Relaxed structures: Pm-3m HoHg(100) on Fm-3m YSe(100)

5 cells of HoHg(100) on 4 of YSe(100), with [02-1] along [011]; the film is strained by −0.8% and −0.8% in the plane and +1.1% along its normal. The learned potential PET-MAD placed the film on the substrate, for up to three pairs of terminations. DFT then relaxed up to 6 Å on each side of the interface, with the rest of the substrate held and the rest of the film rigid, and the same atoms of each slab alone.

The interface (20 Hg, 20 Ho, 20 Se and 20 Y atoms), relaxed in r2SCAN+rVV10:
80
Lattice="8.1197 0 0 0 8.1197 0 0 0 40.96" pbc="T T F"
Se 2.03 2.028 6.677
Se 6.09 2.028 6.677
Se 2.03 6.088 6.677
Se 6.09 6.088 6.677
Y 0 4.057 7.074
Y 4.059 4.057 7.074
Y 0 8.117 7.074
Y 4.059 8.117 7.074
Y 2.03 2.024 9.651
Y 6.09 2.024 9.651
Y 2.03 6.083 9.651
Y 6.09 6.083 9.651
Se -0.001 4.055 9.797
Se 4.059 4.055 9.797
Se -0.001 8.115 9.797
Se 4.059 8.115 9.797
Y 0 0 12.589
Y 4.06 0 12.589
Se 2.03 2.03 12.589
Se 6.09 2.03 12.589
Y 0 4.06 12.589
Y 4.06 4.06 12.589
Se 2.03 6.09 12.589
Se 6.09 6.09 12.589
Se 0.008 0.007 15.415
Se 4.068 4.067 15.415
Se 4.067 0.006 15.484
Y 2.042 2.042 15.509
Y 6.102 2.032 15.506
Se 0.008 4.066 15.453
Y 2.032 6.1 15.507
Y 6.094 6.092 15.504
Y 0.01 0.005 18.183
Y 4.074 4.067 18.183
Y 0.014 4.077 18.284
Se 6.08 6.074 18.35
Y 4.074 0.016 18.359
Se 6.134 2.023 18.354
Se 2.057 2.068 18.359
Se 2.021 6.12 18.356
Ho 6.863 1.724 21.116
Ho 2.384 2.8 21.119
Ho 5.795 5.367 21.114
Ho 1.307 6.437 21.118
Ho 4.086 0.022 22.024
Hg 0.026 4.079 22.777
Hg 1.322 0.799 22.99
Hg 4.866 2.789 22.993
Hg 3.314 5.375 22.987
Hg 6.853 7.368 22.995
Ho 7.248 1.716 24.877
Ho 2.4 3.182 24.875
Ho 5.781 4.989 24.875
Ho 0.936 6.453 24.874
Ho 4.092 0.027 25.065
Hg 1.656 0.838 26.695
Hg 4.904 2.462 26.695
Hg 0.032 4.086 26.695
Hg 3.28 5.71 26.695
Hg 6.527 7.334 26.695
Ho 4.092 0.026 28.544
Ho 7.339 1.65 28.544
Ho 2.467 3.274 28.544
Ho 5.715 4.898 28.544
Ho 0.844 6.522 28.544
Hg 1.658 0.844 30.447
Hg 4.906 2.467 30.447
Hg 0.034 4.091 30.447
Hg 3.282 5.715 30.447
Hg 6.53 7.339 30.447
Ho 4.091 0.02 32.342
Ho 7.339 1.644 32.342
Ho 2.467 3.268 32.342
Ho 5.715 4.892 32.342
Ho 0.843 6.516 32.342
Hg 1.653 0.832 34.05
Hg 4.9 2.456 34.05
Hg 0.029 4.08 34.05
Hg 3.276 5.704 34.05
Hg 6.524 7.328 34.05

The strained slab of Pm-3m HoHg(100) alone (20 Hg and 20 Ho atoms), relaxed in r2SCAN+rVV10:
40
Lattice="8.1197 0 0 0 8.1197 0 0 0 26.88" pbc="T T F"
Ho 4.105 0.043 7.278
Ho 7.353 1.669 7.277
Ho 2.479 3.292 7.277
Ho 5.73 4.915 7.277
Ho 0.856 6.538 7.277
Hg 1.668 0.855 8.8
Hg 4.915 2.48 8.801
Hg 0.045 4.103 8.805
Hg 3.293 5.727 8.801
Hg 6.541 7.352 8.801
Ho 4.104 0.043 10.776
Ho 7.351 1.666 10.775
Ho 2.48 3.29 10.775
Ho 5.728 4.915 10.775
Ho 0.857 6.539 10.775
Hg 1.668 0.854 12.564
Hg 4.916 2.478 12.564
Hg 0.044 4.102 12.564
Hg 3.292 5.726 12.564
Hg 6.54 7.35 12.564
Ho 4.104 0.042 14.414
Ho 7.352 1.666 14.414
Ho 2.48 3.29 14.414
Ho 5.728 4.914 14.414
Ho 0.856 6.538 14.414
Hg 1.67 0.86 16.317
Hg 4.918 2.484 16.317
Hg 0.046 4.108 16.317
Hg 3.294 5.732 16.317
Hg 6.542 7.356 16.317
Ho 4.103 0.037 18.211
Ho 7.351 1.661 18.211
Ho 2.479 3.285 18.211
Ho 5.727 4.909 18.211
Ho 0.855 6.533 18.211
Hg 1.665 0.849 19.919
Hg 4.913 2.473 19.919
Hg 0.041 4.097 19.919
Hg 3.289 5.721 19.919
Hg 6.537 7.345 19.919

The interface (20 Hg, 20 Ho, 20 Se and 20 Y atoms), relaxed in r2SCAN+rVV10:
80
Lattice="8.1197 0 0 0 8.1197 0 0 0 40.96" pbc="T T F"
Se 2.03 2.028 6.679
Se 6.09 2.028 6.679
Se 2.03 6.088 6.679
Se 6.09 6.088 6.679
Y 0 4.057 7.077
Y 4.059 4.057 7.077
Y 0 8.117 7.077
Y 4.059 8.117 7.077
Y 2.03 2.024 9.653
Y 6.09 2.024 9.653
Y 2.03 6.083 9.653
Y 6.09 6.083 9.653
Se -0.001 4.055 9.799
Se 4.059 4.055 9.799
Se -0.001 8.115 9.799
Se 4.059 8.115 9.799
Y 0 0 12.591
Y 4.06 0 12.591
Se 2.03 2.03 12.591
Se 6.09 2.03 12.591
Y 0 4.06 12.591
Y 4.06 4.06 12.591
Se 2.03 6.09 12.591
Se 6.09 6.09 12.591
Y 2.033 2.021 15.397
Y 6.08 2.029 15.397
Y 2.04 6.094 15.397
Y 6.087 6.101 15.397
Se 4.06 0.002 15.546
Se 0 0.002 15.579
Se 0 4.061 15.559
Se 4.06 4.062 15.579
Se 2.076 2.026 18.236
Se 6.085 1.986 18.236
Se 2.036 6.137 18.236
Se 6.045 6.097 18.236
Y 0 4.061 18.529
Y 0.002 0.002 18.823
Y 4.06 4.062 18.823
Y 4.062 0.001 19.26
Hg 1.632 0.756 21.361
Hg 4.822 2.438 21.361
Hg 3.315 5.689 21.362
Hg 6.502 7.372 21.363
Hg 0.012 4.064 21.462
Ho 7.312 1.617 23.039
Ho 2.459 3.247 23.037
Ho 5.682 4.881 23.034
Ho 0.826 6.513 23.037
Ho 4.068 0.005 23.104
Hg 0.009 4.065 24.806
Hg 1.619 0.821 24.859
Hg 4.886 2.456 24.859
Hg 3.254 5.674 24.857
Hg 6.518 7.307 24.858
Ho 4.069 0.005 26.675
Ho 7.317 1.629 26.675
Ho 2.445 3.252 26.675
Ho 5.693 4.877 26.675
Ho 0.821 6.5 26.675
Hg 1.633 0.817 28.525
Hg 4.881 2.441 28.525
Hg 0.009 4.064 28.525
Hg 3.257 5.688 28.525
Hg 6.505 7.312 28.525
Ho 4.07 0.002 30.398
Ho 7.318 1.626 30.398
Ho 2.446 3.249 30.398
Ho 5.694 4.873 30.398
Ho 0.822 6.497 30.398
Hg 1.631 0.816 32.385
Hg 4.879 2.44 32.385
Hg 0.007 4.064 32.385
Hg 3.255 5.688 32.385
Hg 6.503 7.312 32.385
Ho 7.318 1.622 34.14
Ho 2.446 3.246 34.14
Ho 5.694 4.87 34.14
Ho 0.822 6.494 34.14
Ho 4.07 8.118 34.14

The strained slab of Pm-3m HoHg(100) alone (20 Hg and 20 Ho atoms), relaxed in r2SCAN+rVV10:
40
Lattice="8.1197 0 0 0 8.1197 0 0 0 26.88" pbc="T T F"
Hg 1.635 0.817 7.115
Hg 4.883 2.441 7.115
Hg 0.011 4.065 7.115
Hg 3.259 5.689 7.115
Hg 6.507 7.313 7.115
Ho 4.072 0.005 8.809
Ho 7.319 1.629 8.809
Ho 2.448 3.253 8.809
Ho 5.696 4.877 8.809
Ho 0.824 6.501 8.809
Hg 1.636 0.819 10.664
Hg 4.883 2.443 10.664
Hg 0.012 4.067 10.664
Hg 3.259 5.691 10.664
Hg 6.507 7.315 10.664
Ho 4.072 0.007 12.459
Ho 7.32 1.631 12.459
Ho 2.448 3.255 12.459
Ho 5.696 4.879 12.459
Ho 0.824 6.503 12.459
Hg 1.636 0.819 14.308
Hg 4.884 2.443 14.308
Hg 0.012 4.067 14.308
Hg 3.26 5.691 14.308
Hg 6.508 7.315 14.308
Ho 4.073 0.004 16.181
Ho 7.321 1.628 16.181
Ho 2.449 3.252 16.181
Ho 5.697 4.876 16.181
Ho 0.825 6.5 16.181
Hg 1.634 0.818 18.169
Hg 4.882 2.442 18.169
Hg 0.01 4.066 18.169
Hg 3.258 5.69 18.169
Hg 6.505 7.314 18.169
Ho 4.073 0 19.924
Ho 7.321 1.624 19.924
Ho 2.449 3.248 19.924
Ho 5.697 4.872 19.924
Ho 0.825 6.496 19.924
